Relaxed structures from a DFT study of these cases:
- tetrakis(dimethylamido)hafnium adsorbed on a full inhibitor layer of 2,2,6,6-tetramethyl-3,5-heptanedione (enol) (bound by Hthd + OH* → C11H19O2* + H2O; 1.4 per nm²) on amorphous SiO2 with 4.1 OH per nm²
- the reaction O-H* + Hf(NMe2)4 → O-Hf(NMe2)3* + HNMe2 (Hf(NMe2)4 = tetrakis(dimethylamido)hafnium) at a full inhibitor layer of 2,2,6,6-tetramethyl-3,5-heptanedione (enol) (bound by Hthd + OH* → C11H19O2* + H2O; 1.4 per nm²) on amorphous SiO2 with 4.1 OH per nm²
- the reaction [C11H19O2]* + Hf(NMe2)4 → NMe2* + [C11H19O2]Hf(NMe2)3 (Hf(NMe2)4 = tetrakis(dimethylamido)hafnium) at a full inhibitor layer of 2,2,6,6-tetramethyl-3,5-heptanedione (enol) (bound by Hthd + OH* → C11H19O2* + H2O; 1.4 per nm²) on amorphous SiO2 with 4.1 OH per nm²
- tetrakis(dimethylamido)hafnium adsorbed on a full inhibitor layer of 2,2,6,6-tetramethyl-3,5-heptanedione (enol) (bound by Hthd + OH* → C11H19O2* + H2O; 1.4 per nm²), less one molecule per cell, on amorphous SiO2 with 4.1 OH per nm²
- the reaction O-H* + Hf(NMe2)4 → O-Hf(NMe2)3* + HNMe2 (Hf(NMe2)4 = tetrakis(dimethylamido)hafnium) at a full inhibitor layer of 2,2,6,6-tetramethyl-3,5-heptanedione (enol) (bound by Hthd + OH* → C11H19O2* + H2O; 1.4 per nm²), less one molecule per cell, on amorphous SiO2 with 4.1 OH per nm²
- the reaction [C11H19O2]* + Hf(NMe2)4 → NMe2* + [C11H19O2]Hf(NMe2)3* (Hf(NMe2)4 = tetrakis(dimethylamido)hafnium) at a full inhibitor layer of 2,2,6,6-tetramethyl-3,5-heptanedione (enol) (bound by Hthd + OH* → C11H19O2* + H2O; 1.4 per nm²), less one molecule per cell, on amorphous SiO2 with 4.1 OH per nm²

They can include metastable forms and reference structures, such as a clean host or a free molecule. Learned potentials proposed many of the starting structures, and made any amorphous part.

A slab (C19H54HfN4O61Si29), relaxed in r2SCAN+rVV10 with the first 34 atoms held:
168
Lattice="12.0481 0 0 -0.1842 12.0409 0 0 0 30" pbc="T T F"
H 6.495 8.504 6
H 1.397 2.37 6.221
H 5.891 4.253 6.189
H 11.44 11.547 6.235
O 0.269 11.591 6.618
O 0.771 2.226 6.933
O 8.161 3.645 7.092
H 10.633 4.226 7.212
Si 6.606 3.958 7.436
Si 6.571 8.685 7.449
Si 0.771 0.764 7.654
O 7.192 10.182 7.744
H 2.94 4.14 7.884
Si 9.444 3.98 8.027
O 5.941 2.668 8.148
O 7.549 7.546 8.092
O 5.076 8.57 8.086
O 2.237 0.405 8.21
O 6.488 5.182 8.481
O 9.145 0.083 8.704
O 11.695 0.874 8.784
O 9.067 5.368 8.81
O 3.884 10.753 8.875
O 9.703 2.679 8.951
Si 7.654 6.183 8.968
Si 7.948 10.878 9.001
Si 3.326 0.06 9.346
Si 10.2 1.178 9.301
Si 4.285 9.267 9.312
O 8.806 9.659 9.647
O 2.968 8.441 9.835
O 6.863 11.426 10.101
O 5.329 9.28 10.562
O 2.308 11.819 10.685
Si 2.999 4.293 9.335
O 3 5.888 9.482
O 4.473 1.162 9.662
Si 5.362 2.516 9.666
O 4.368 3.738 9.991
O 1.782 3.597 10.155
O 7.307 6.425 10.53
Si 2.847 7.027 10.586
O 6.532 2.637 10.797
O 10.328 1.062 10.899
Si 9.214 9.477 11.209
O 1.407 6.812 11.303
O 10.71 9.976 11.481
O 11.718 3.223 11.589
O 4.133 7.04 11.591
Si 1.28 3.308 11.672
O 9.008 7.96 11.697
Si 7.112 11.477 11.715
O 9.055 3.154 11.787
Si 10.443 2.298 11.949
Si 7.661 7.096 11.948
Si 4.966 8.411 11.917
Si 7.605 2.444 12.001
Si 2.009 0.293 12.133
O 7.92 0.867 12.071
O 8.211 10.375 12.091
O 1.966 1.925 12.217
O 0.332 11.802 12.344
O 6.413 8 12.496
O 1.661 4.582 12.638
Si 1.165 6.135 12.763
Si 11.456 10.568 12.784
O 5.887 11.271 12.757
O 3.984 9.265 12.87
O 7.954 6.044 13.137
O 0.311 9.331 13.308
O 2.755 11.633 13.267
O 10.691 1.714 13.415
O 11.707 6.186 13.37
O 7.113 2.827 13.498
H 4.429 2.888 13.608
O 1.978 7.162 13.747
O 10.416 11.177 13.879
Si 3.382 10.3 13.96
H 5.553 4.934 14.235
H 2.884 3.344 14.332
Si 1.2 8.473 14.36
Si 5.975 11.305 14.41
Si 10.257 0.597 14.529
C 3.856 2.892 14.548
Si 8.285 6.441 14.685
O 9.705 7.233 14.733
H 3.702 1.857 14.848
O 6.236 0.787 14.92
O 8.754 1.072 14.855
Si 7.375 1.939 14.862
H 4.062 5.602 14.945
Si 11.206 6.654 14.869
O 2.311 9.507 14.9
O 4.559 10.748 14.949
O 7.121 10.305 14.95
C 4.929 4.955 15.14
H 7.056 8.29 15.107
O 7.14 7.357 15.366
O 0.15 7.836 15.421
H 7.919 10.604 15.439
H 0.967 2.701 15.478
N 4.554 3.622 15.576
H 7.985 4.258 15.574
O 8.522 5.102 15.564
H 2.134 0.39 15.703
O 11.367 1.008 15.681
O 11.265 5.438 15.933
H 5.51 5.489 15.918
H 10.429 4.948 15.96
O 7.325 2.914 16.123
O 9.353 11.122 16.257
C 1.087 2.795 16.555
C 2.199 0.556 16.78
H 2.058 3.251 16.754
C 11.816 0.691 16.879
H 0.311 3.468 16.921
H 3.15 1.054 16.991
H 3.036 5.302 17.022
H 8.176 8.803 17.085
C 1.029 1.438 17.257
Hf 5.57 3.41 17.3
H 2.01 11.624 17.276
H 7.217 0.751 17.394
H 7.937 4.808 17.361
C 9.929 11.004 17.357
H 10.592 8.373 17.487
H 5.668 11.685 17.632
C 11.074 11.787 17.687
H 7.358 10.196 17.791
C 8.093 9.414 17.982
C 6.395 0.498 18.064
C 3.208 5.38 18.094
H 6.6 6.611 18.072
N 7.373 4.661 18.199
N 5.513 1.626 18.3
H 3.424 6.435 18.33
C 9.441 9.991 18.392
N 4.285 4.503 18.515
C 10.482 8.86 18.457
H 8.4 2.866 18.583
H 2.263 5.129 18.601
H 11.547 11.625 18.641
C 1.117 1.67 18.769
C 7.167 5.999 18.772
H 7.711 8.783 18.786
H 11.464 9.224 18.764
H 6.83 0.154 19.015
H 1.942 2.355 18.965
H 8.132 6.483 18.961
H 4.017 0.383 19.135
H 0.2 2.127 19.148
C 8.175 3.804 19.093
H 10.156 8.113 19.185
H 1.308 0.753 19.328
C 4.603 1.281 19.377
H 9.114 4.297 19.37
H 3.909 2.091 19.576
H 6.62 5.925 19.709
H 8.651 11.52 19.738
C 9.317 10.656 19.772
H 7.611 3.589 20
C 4.428 4.576 19.952
H 10.279 10.983 20.167
H 5.157 1.061 20.304
H 5.271 3.972 20.303
H 4.577 5.609 20.307
H 3.527 4.203 20.468
H 8.898 9.934 20.478

A slab (C11H30O61Si29), relaxed in r2SCAN+rVV10 with the first 34 atoms held:
131
Lattice="12.0481 0 0 -0.1842 12.0409 0 0 0 27.5" pbc="T T F"
H 6.495 8.504 6
H 1.397 2.37 6.221
H 5.891 4.253 6.189
H 11.44 11.547 6.235
O 0.269 11.591 6.618
O 0.771 2.226 6.933
O 8.161 3.645 7.092
H 10.633 4.226 7.212
Si 6.606 3.958 7.436
Si 6.571 8.685 7.449
Si 0.771 0.764 7.654
O 7.192 10.182 7.743
H 2.94 4.14 7.884
Si 9.444 3.98 8.027
O 5.941 2.668 8.148
O 7.549 7.546 8.092
O 5.076 8.57 8.086
O 2.237 0.405 8.21
O 6.488 5.182 8.481
O 9.145 0.083 8.704
O 11.695 0.874 8.784
O 9.067 5.368 8.81
O 3.884 10.753 8.875
O 9.703 2.679 8.951
Si 7.654 6.183 8.968
Si 7.948 10.878 9
Si 3.326 0.06 9.347
Si 10.2 1.178 9.301
Si 4.285 9.267 9.312
O 8.806 9.659 9.647
O 2.968 8.441 9.835
O 6.863 11.426 10.101
O 5.329 9.28 10.562
O 2.308 11.819 10.685
Si 2.997 4.288 9.338
O 2.999 5.886 9.465
O 4.473 1.161 9.661
Si 5.364 2.515 9.667
O 4.367 3.735 9.99
O 1.784 3.606 10.183
O 7.327 6.42 10.538
Si 2.855 7.02 10.574
O 6.539 2.632 10.79
O 10.32 1.054 10.898
Si 9.211 9.487 11.214
O 1.416 6.789 11.296
O 10.699 10.007 11.498
O 11.726 3.185 11.627
O 4.143 7.026 11.572
Si 1.286 3.293 11.698
O 9.017 7.968 11.706
Si 7.106 11.483 11.712
O 9.054 3.146 11.798
Si 4.97 8.398 11.908
Si 10.433 2.269 11.976
Si 7.598 2.449 12.011
Si 7.671 7.098 11.956
Si 2.027 0.288 12.137
O 7.906 0.867 12.094
O 8.198 10.376 12.093
O 2.001 1.922 12.241
O 0.348 11.812 12.36
O 6.419 8.007 12.484
O 1.655 4.568 12.678
O 5.863 11.274 12.735
Si 1.17 6.126 12.758
Si 11.446 10.599 12.802
O 3.976 9.233 12.864
O 7.951 6.077 13.176
O 0.287 9.338 13.319
O 2.783 11.611 13.25
O 10.646 1.678 13.433
O 11.699 6.176 13.356
O 7.075 2.843 13.493
O 1.961 7.165 13.744
Si 3.392 10.277 13.95
O 10.436 11.21 13.914
Si 1.187 8.478 14.353
Si 5.967 11.32 14.382
Si 10.256 0.612 14.649
Si 8.216 6.529 14.723
Si 11.172 6.671 14.828
O 9.683 7.259 14.761
O 6.228 0.786 14.915
O 8.757 1.204 14.919
Si 7.327 1.976 14.867
O 2.304 9.507 14.894
O 7.164 10.357 14.903
O 4.582 10.707 14.937
H 2.07 1.262 14.991
H 7.04 8.428 15.057
O 7.089 7.497 15.327
H 7.967 10.719 15.308
O 0.133 7.822 15.412
O 11.529 1.221 15.604
H 0.834 3.252 15.702
O 8.299 5.209 15.676
H 11.776 4.753 15.893
H 9.211 4.999 15.937
O 11.07 5.406 15.858
C 2.387 1.079 16.016
H 7.382 3.818 16.068
H 2.542 0.007 16.153
H 3.343 1.583 16.174
O 7.076 2.895 16.155
O 9.587 11.452 16.161
C 0.052 0.867 16.731
C 1.131 3.11 16.744
H 8.716 8.966 16.737
H 2.067 3.645 16.91
C 1.342 1.613 17.009
C 10.223 11.233 17.231
H 0.372 3.521 17.416
H 7.644 10.161 17.477
C 11.411 11.934 17.545
H 11.133 8.687 17.613
C 8.476 9.483 17.665
C 9.691 10.211 18.222
C 1.845 1.408 18.436
H 8.141 8.733 18.384
C 10.796 9.183 18.525
H -0.127 11.706 18.464
H 2.093 0.363 18.629
H 2.758 1.988 18.576
H 11.663 9.634 19.009
H 1.112 1.737 19.176
H 10.393 8.426 19.199
H 8.534 11.707 19.311
C 9.304 10.959 19.51
H 10.159 11.458 19.967
H 8.903 10.241 20.228

A slab (C11H30O61Si29), relaxed in r2SCAN+rVV10 with the first 34 atoms held:
131
Lattice="12.0481 0 0 -0.1842 12.0409 0 0 0 27.5" pbc="T T F"
H 6.495 8.504 6
H 1.397 2.37 6.221
H 5.891 4.253 6.189
H 11.44 11.547 6.235
O 0.269 11.591 6.618
O 0.771 2.226 6.933
O 8.161 3.645 7.092
H 10.633 4.226 7.212
Si 6.606 3.958 7.436
Si 6.571 8.685 7.449
Si 0.771 0.764 7.654
O 7.192 10.182 7.743
H 2.94 4.14 7.884
Si 9.444 3.98 8.027
O 5.941 2.668 8.148
O 7.549 7.546 8.092
O 5.076 8.57 8.086
O 2.237 0.405 8.21
O 6.488 5.182 8.481
O 9.145 0.083 8.704
O 11.695 0.874 8.784
O 9.067 5.368 8.81
O 3.884 10.753 8.875
O 9.703 2.679 8.951
Si 7.654 6.183 8.968
Si 7.948 10.878 9
Si 3.326 0.06 9.347
Si 10.2 1.178 9.301
Si 4.285 9.267 9.312
O 8.806 9.659 9.647
O 2.968 8.441 9.835
O 6.863 11.426 10.101
O 5.329 9.28 10.562
O 2.308 11.819 10.685
Si 2.998 4.289 9.333
O 3.026 5.888 9.451
O 4.475 1.157 9.66
Si 5.362 2.513 9.665
O 4.359 3.727 9.993
O 1.772 3.621 10.168
O 7.324 6.424 10.537
Si 2.865 7.016 10.561
O 6.535 2.635 10.786
O 10.316 1.057 10.899
Si 9.207 9.489 11.216
O 1.418 6.777 11.261
O 10.693 10.009 11.507
O 11.721 3.187 11.626
O 4.142 7.027 11.574
Si 1.282 3.295 11.683
O 9.01 7.971 11.712
Si 7.101 11.485 11.713
O 9.045 3.153 11.787
Si 4.965 8.403 11.91
Si 10.422 2.276 11.974
Si 7.591 2.454 12.009
Si 7.664 7.099 11.959
Si 2.019 0.29 12.135
O 7.895 0.872 12.095
O 8.195 10.379 12.096
O 2 1.924 12.213
O 0.339 11.816 12.353
O 6.412 8.007 12.489
O 1.66 4.567 12.664
Si 1.173 6.125 12.723
O 5.86 11.266 12.738
Si 11.434 10.611 12.81
O 3.963 9.243 12.857
O 7.946 6.072 13.174
O 11.693 6.171 13.295
O 0.262 9.349 13.346
O 2.757 11.616 13.27
O 10.618 1.703 13.439
O 7.062 2.856 13.485
O 1.951 7.17 13.709
O 10.431 11.242 13.914
Si 3.376 10.273 13.954
Si 1.173 8.466 14.351
Si 5.95 11.327 14.386
Si 10.233 0.636 14.663
Si 8.224 6.506 14.723
Si 11.189 6.613 14.788
O 9.702 7.21 14.765
O 6.191 0.801 14.896
O 8.722 1.208 14.912
H 2.487 1.458 14.894
Si 7.297 1.984 14.861
O 2.295 9.49 14.896
O 7.149 10.38 14.936
O 4.567 10.705 14.937
H 1.302 2.76 15.01
H 7.07 8.418 15.085
O 7.113 7.483 15.34
H 7.952 10.766 15.317
O 0.134 7.765 15.398
H 11.667 4.523 15.48
O 11.482 1.312 15.624
C 2.058 2.202 15.565
O 8.304 5.18 15.669
O 11.143 5.284 15.748
H 2.857 2.886 15.854
H 9.214 4.95 15.913
H 7.357 3.815 16.079
O 7.04 2.896 16.152
O 9.636 11.526 16.174
C 0.251 0.72 16.46
H 9.103 8.746 16.62
C 1.473 1.54 16.818
H 2.664 11.888 16.871
C 10.483 11.071 17.006
C 11.805 11.561 17.054
H 0.204 3.247 17.347
H 7.949 9.89 17.315
C 2.558 0.698 17.491
C 8.821 9.275 17.53
H 3.445 1.315 17.638
H 11.551 8.619 17.724
H 0.464 11.114 17.729
C 0.983 2.628 17.795
H 1.822 3.273 18.062
C 9.987 10.103 18.065
H 8.527 8.533 18.274
H 2.245 0.33 18.469
C 11.098 9.167 18.552
H 0.582 2.184 18.708
H 8.714 11.666 18.906
H 11.883 9.698 19.092
H 10.666 8.442 19.243
C 9.499 10.983 19.234
H 10.317 11.567 19.66
H 9.092 10.338 20.016

A slab (C11H30O61Si29), relaxed in r2SCAN+rVV10 with the first 34 atoms held:
131
Lattice="12.0481 0 0 -0.1842 12.0409 0 0 0 27.5" pbc="T T F"
H 6.495 8.504 6
H 1.397 2.37 6.221
H 5.891 4.253 6.189
H 11.44 11.547 6.235
O 0.269 11.591 6.618
O 0.771 2.226 6.933
O 8.161 3.645 7.092
H 10.633 4.226 7.212
Si 6.606 3.958 7.436
Si 6.571 8.685 7.449
Si 0.771 0.764 7.654
O 7.192 10.182 7.743
H 2.94 4.14 7.884
Si 9.444 3.98 8.027
O 5.941 2.668 8.148
O 7.549 7.546 8.092
O 5.076 8.57 8.086
O 2.237 0.405 8.21
O 6.488 5.182 8.481
O 9.145 0.083 8.704
O 11.695 0.874 8.784
O 9.067 5.368 8.81
O 3.884 10.753 8.875
O 9.703 2.679 8.951
Si 7.654 6.183 8.968
Si 7.948 10.878 9
Si 3.326 0.06 9.347
Si 10.2 1.178 9.301
Si 4.285 9.267 9.312
O 8.806 9.659 9.647
O 2.968 8.441 9.835
O 6.863 11.426 10.101
O 5.329 9.28 10.562
O 2.308 11.819 10.685
Si 2.995 4.29 9.335
O 3.012 5.887 9.461
O 4.476 1.158 9.662
Si 5.358 2.515 9.66
O 4.363 3.732 9.993
O 1.779 3.605 10.17
O 7.312 6.431 10.53
Si 2.857 7.018 10.572
O 6.546 2.637 10.77
O 10.308 1.053 10.899
Si 9.21 9.484 11.215
O 1.42 6.783 11.286
O 10.696 10.005 11.504
O 11.731 3.179 11.623
O 4.146 7.027 11.571
Si 1.292 3.297 11.691
O 9.005 7.967 11.708
Si 7.103 11.478 11.712
O 9.056 3.142 11.802
Si 4.97 8.399 11.91
Si 10.44 2.267 11.978
Si 7.597 2.457 11.987
Si 7.664 7.09 11.955
Si 2.02 0.291 12.136
O 7.879 0.872 12.114
O 8.203 10.383 12.096
O 2.008 1.924 12.23
O 0.337 11.821 12.351
O 6.417 8.003 12.499
O 1.677 4.569 12.66
O 5.868 11.249 12.741
Si 1.176 6.123 12.751
Si 11.443 10.605 12.806
O 3.979 9.239 12.868
O 7.937 6.027 13.134
O 11.71 6.177 13.333
O 0.291 9.355 13.325
O 2.764 11.609 13.262
O 10.65 1.671 13.432
O 7.042 2.868 13.463
O 1.969 7.171 13.727
O 10.434 11.223 13.92
Si 3.374 10.27 13.953
Si 1.178 8.467 14.351
Si 5.954 11.302 14.385
Si 10.251 0.626 14.66
Si 8.267 6.396 14.694
O 9.694 7.178 14.706
Si 7.313 1.967 14.796
Si 11.198 6.614 14.836
O 6.208 0.794 14.88
O 8.762 1.304 14.917
O 2.297 9.497 14.9
O 4.563 10.714 14.943
H 1.549 2.355 15.013
O 7.142 10.37 14.968
H 6.99 8.21 15.081
H 7.972 10.748 15.299
H 2.602 0.968 15.355
O 7.116 7.298 15.377
O 0.13 7.805 15.4
O 11.507 1.252 15.63
O 8.529 5.066 15.573
C 2.158 1.872 15.775
H 7.85 4.403 15.801
O 11.266 5.371 15.868
H 2.966 2.555 16.043
H 10.401 4.939 15.964
O 7.064 2.936 16.1
O 9.534 11.548 16.126
H 6.155 2.99 16.404
H 8.835 8.992 16.48
C 0.106 0.762 16.653
H 0.245 3.448 16.921
C 1.336 1.556 17.032
C 10.219 11.205 17.145
H 10.376 8.474 17.163
C 9.4 8.898 17.403
C 11.501 11.729 17.377
C 0.82 2.872 17.645
H 7.54 10.921 17.573
H 2.326 11.876 17.674
C 2.205 0.815 18.046
H 1.676 3.477 17.955
H 8.868 8.201 18.054
C 9.549 10.249 18.115
H 3.107 1.401 18.23
H 0.026 11.378 18.216
H 0.202 2.679 18.526
C 8.163 10.817 18.46
H 8.247 11.794 18.942
H 1.7 0.687 19.006
H 11.322 9.599 19.211
H 7.662 10.137 19.15
C 10.349 10.055 19.402
H 10.498 10.995 19.936
H 9.797 9.38 20.059

A slab (C19H54HfN4O61Si29), relaxed in r2SCAN+rVV10 with the first 34 atoms held:
168
Lattice="12.0481 0 0 -0.1842 12.0409 0 0 0 30" pbc="T T F"
H 6.495 8.504 6
H 1.397 2.37 6.221
H 5.891 4.253 6.189
H 11.44 11.547 6.235
O 0.269 11.591 6.618
O 0.771 2.226 6.933
O 8.161 3.645 7.092
H 10.633 4.226 7.212
Si 6.606 3.958 7.436
Si 6.571 8.685 7.449
Si 0.771 0.764 7.654
O 7.192 10.182 7.744
H 2.94 4.14 7.884
Si 9.444 3.98 8.027
O 5.941 2.668 8.148
O 7.549 7.546 8.092
O 5.076 8.57 8.086
O 2.237 0.405 8.21
O 6.488 5.182 8.481
O 9.145 0.083 8.704
O 11.695 0.874 8.784
O 9.067 5.368 8.81
O 3.884 10.753 8.875
O 9.703 2.679 8.951
Si 7.654 6.183 8.968
Si 7.948 10.878 9.001
Si 3.326 0.06 9.346
Si 10.2 1.178 9.301
Si 4.285 9.267 9.312
O 8.806 9.659 9.647
O 2.968 8.441 9.835
O 6.863 11.426 10.101
O 5.329 9.28 10.562
O 2.308 11.819 10.685
Si 2.999 4.285 9.332
O 3.02 5.884 9.442
O 4.475 1.159 9.662
Si 5.364 2.515 9.667
O 4.364 3.731 9.994
O 1.78 3.601 10.166
O 7.335 6.416 10.539
Si 2.865 7.011 10.555
O 6.535 2.639 10.793
O 10.313 1.058 10.901
Si 9.208 9.491 11.217
O 1.422 6.765 11.257
O 10.693 10.009 11.523
O 11.727 3.186 11.624
O 4.148 7.015 11.561
Si 1.291 3.283 11.682
O 9.017 7.974 11.706
Si 7.098 11.488 11.712
O 9.045 3.15 11.8
Si 4.971 8.39 11.902
Si 10.425 2.28 11.971
Si 7.584 2.464 12.025
Si 7.676 7.094 11.961
Si 2.016 0.271 12.138
O 7.877 0.878 12.113
O 8.197 10.388 12.095
O 1.995 1.906 12.222
O 0.34 11.795 12.379
O 6.42 8.007 12.468
O 1.681 4.552 12.657
Si 1.181 6.109 12.72
O 5.847 11.256 12.721
Si 11.426 10.594 12.838
O 3.971 9.215 12.864
O 7.96 6.093 13.187
O 11.704 6.146 13.285
O 2.762 11.583 13.26
O 10.64 1.709 13.44
O 0.237 9.334 13.398
O 7.058 2.889 13.498
O 1.961 7.162 13.697
O 10.413 11.236 13.937
Si 3.38 10.246 13.954
H 5.649 4.627 14.402
Si 1.169 8.433 14.371
Si 5.932 11.363 14.363
H 4.55 6.013 14.505
Si 10.207 0.643 14.64
H 3.916 4.367 14.654
Si 8.205 6.591 14.738
O 6.144 0.844 14.844
H 2.353 1.184 14.82
Si 11.232 6.525 14.813
O 9.753 7.119 14.8
O 8.71 1.244 14.882
Si 7.275 2.019 14.882
C 4.768 5.015 14.915
H 7.264 8.701 14.892
O 2.3 9.465 14.902
O 7.179 10.495 14.933
O 4.571 10.702 14.932
H 1.378 2.632 15.108
H 11.422 4.356 15.248
O 7.221 7.78 15.197
O 0.164 7.701 15.425
H 7.937 10.922 15.365
O 11.472 1.243 15.635
C 2.078 1.931 15.562
O 11.376 5.183 15.739
O 8.01 5.389 15.75
H 2.984 2.478 15.828
O 7.072 2.835 16.216
O 9.494 11.557 16.182
N 4.975 5.082 16.355
C 0.163 0.62 16.518
H 3.539 6.612 16.626
H 8.895 8.841 16.652
H 2.294 11.364 16.733
C 1.499 1.271 16.815
H 2.917 4.971 16.823
H 9.413 4.109 16.903
C 3.798 5.609 17.004
C 10.236 11.154 17.127
Hf 6.809 4.656 17.15
C 11.577 11.569 17.222
C 2.49 0.226 17.344
H 3.5 0.629 17.299
H 5.83 7.344 17.266
H 10.517 8.482 17.261
H 8.914 1.901 17.518
H 4.645 2.5 17.482
H 0.576 3.134 17.478
C 9.525 8.843 17.539
H 7.548 10.746 17.621
C 1.244 2.364 17.87
N 9.156 3.951 17.878
H 0.169 11.136 17.97
H 10.529 2.333 18.118
H 2.19 2.847 18.118
H 3.945 5.69 18.084
C 9.459 2.554 18.199
C 9.607 10.244 18.167
H 6.777 2.201 18.346
C 6.151 7.347 18.307
H 9.088 8.15 18.261
H 9.729 5.896 18.408
H 6.855 8.183 18.418
H 2.101 11.988 18.38
C 4.814 2.63 18.549
H 11.05 4.711 18.5
C 8.2 10.765 18.494
C 9.981 4.87 18.672
N 6.773 6.083 18.689
H 0.813 1.949 18.785
N 6.231 2.946 18.774
H 4.209 3.467 18.9
H 5.277 7.573 18.941
H 8.244 11.789 18.876
H 4.512 1.725 19.09
H 9.16 2.34 19.229
H 11.399 9.7 19.297
H 7.755 10.133 19.263
C 10.428 10.172 19.456
H 9.771 4.721 19.732
H 10.587 11.161 19.892
C 7.253 6.206 20.04
H 7.964 7.047 20.146
C 6.507 3.001 20.21
H 9.886 9.563 20.182
H 7.566 3.183 20.384
H 7.77 5.309 20.373
H 5.941 3.821 20.649
H 6.219 2.067 20.707
H 6.436 6.41 20.755

A slab (C17H47HfN3O61Si29), relaxed in r2SCAN+rVV10 with the first 34 atoms held:
158
Lattice="12.0481 0 0 -0.1842 12.0409 0 0 0 30" pbc="T T F"
H 6.495 8.504 6
H 1.397 2.37 6.221
H 5.891 4.253 6.189
H 11.44 11.547 6.235
O 0.269 11.591 6.618
O 0.771 2.226 6.933
O 8.161 3.645 7.092
H 10.633 4.226 7.212
Si 6.606 3.958 7.436
Si 6.571 8.685 7.449
Si 0.771 0.764 7.654
O 7.192 10.182 7.744
H 2.94 4.14 7.884
Si 9.444 3.98 8.027
O 5.941 2.668 8.148
O 7.549 7.546 8.092
O 5.076 8.57 8.086
O 2.237 0.405 8.21
O 6.488 5.182 8.481
O 9.145 0.083 8.704
O 11.695 0.874 8.784
O 9.067 5.368 8.81
O 3.884 10.753 8.875
O 9.703 2.679 8.951
Si 7.654 6.183 8.968
Si 7.948 10.878 9.001
Si 3.326 0.06 9.346
Si 10.2 1.178 9.301
Si 4.285 9.267 9.312
O 8.806 9.659 9.647
O 2.968 8.441 9.835
O 6.863 11.426 10.101
O 5.329 9.28 10.562
O 2.308 11.819 10.685
Si 2.992 4.289 9.335
O 2.999 5.887 9.46
O 4.474 1.161 9.662
Si 5.356 2.519 9.659
O 4.363 3.738 9.991
O 1.781 3.593 10.166
O 7.329 6.409 10.538
Si 2.847 7.018 10.572
O 6.541 2.644 10.771
O 10.311 1.052 10.899
Si 9.215 9.488 11.217
O 1.41 6.78 11.287
O 10.698 10.005 11.526
O 11.738 3.177 11.624
O 4.139 7.024 11.569
Si 1.3 3.287 11.69
O 9.012 7.97 11.698
Si 7.106 11.485 11.711
O 9.061 3.153 11.769
Si 4.97 8.394 11.905
Si 10.438 2.274 11.969
Si 7.605 2.47 11.977
Si 7.675 7.088 11.957
Si 2.025 0.281 12.142
O 7.872 0.883 12.113
O 8.207 10.39 12.096
O 2.013 1.914 12.227
O 0.346 11.806 12.372
O 6.421 8.003 12.468
O 1.692 4.562 12.653
O 5.869 11.251 12.737
Si 1.179 6.113 12.755
Si 11.438 10.602 12.834
O 3.986 9.23 12.875
O 7.953 6.073 13.178
O 2.773 11.599 13.266
O 10.617 1.69 13.429
O 11.723 6.138 13.363
O 0.265 9.347 13.38
O 7.078 2.903 13.457
O 1.975 7.174 13.714
O 10.432 11.242 13.937
Si 3.385 10.261 13.962
H 4.494 6.164 14.247
H 5.68 4.847 14.283
H 3.956 4.478 14.356
Si 1.182 8.451 14.373
Si 5.952 11.336 14.377
Si 10.254 0.65 14.671
C 4.725 5.188 14.694
Si 8.235 6.591 14.717
O 9.723 7.257 14.687
Si 7.313 1.995 14.785
Si 11.182 6.603 14.847
O 6.196 0.828 14.852
O 8.745 1.283 14.929
O 2.311 9.481 14.909
O 4.58 10.712 14.944
H 2.501 1.289 15.03
H 1.441 2.711 15.024
H 7.159 8.611 14.967
O 7.179 10.453 14.969
O 7.139 7.67 15.205
H 7.971 10.865 15.348
O 0.167 7.744 15.43
O 11.536 1.308 15.595
C 2.123 2.117 15.632
O 8.161 5.385 15.77
H 2.975 2.741 15.912
O 11.125 5.347 15.87
H 10.218 5.039 16.026
O 7 2.962 16.063
N 4.77 5.274 16.148
O 9.603 11.605 16.173
H 3.293 6.774 16.301
H 2.679 5.123 16.416
H 8.801 9.11 16.545
C 0.207 0.803 16.561
C 3.525 5.771 16.689
C 1.44 1.608 16.907
H 6.657 2.584 16.901
Hf 6.576 5.083 17.02
H 5.362 7.888 16.988
H 0.273 3.444 17.141
H 10.379 8.5 17.05
C 10.361 11.231 17.13
H 2.557 11.923 17.214
C 11.66 11.739 17.278
C 9.453 8.956 17.401
C 2.444 0.798 17.729
C 0.944 2.816 17.729
H 3.572 5.837 17.778
H 7.738 11.076 17.828
H 3.34 1.404 17.875
H 1.807 3.42 18.018
C 5.796 7.921 17.986
H 6.495 8.77 18.007
H 8.954 8.257 18.076
C 9.747 10.272 18.134
H 0.238 11.371 18.07
N 6.457 6.67 18.312
H 8.601 3.123 18.358
H 0.432 2.491 18.638
N 6.575 3.663 18.557
C 8.444 10.907 18.642
H 2.06 0.539 18.718
H 4.994 8.14 18.708
H 11.592 9.502 19.009
C 7.781 3.05 19.08
H 4.583 4.045 19.092
H 8.642 11.862 19.136
H 7.637 1.982 19.306
C 10.666 9.988 19.321
H 7.976 10.237 19.366
C 5.481 3.576 19.502
H 5.23 2.531 19.738
C 6.969 6.711 19.663
H 7.683 7.539 19.807
H 7.485 5.783 19.917
H 10.912 10.895 19.877
H 8.117 3.527 20.015
H 10.154 9.306 20.003
H 6.164 6.864 20.4
H 5.714 4.077 20.455
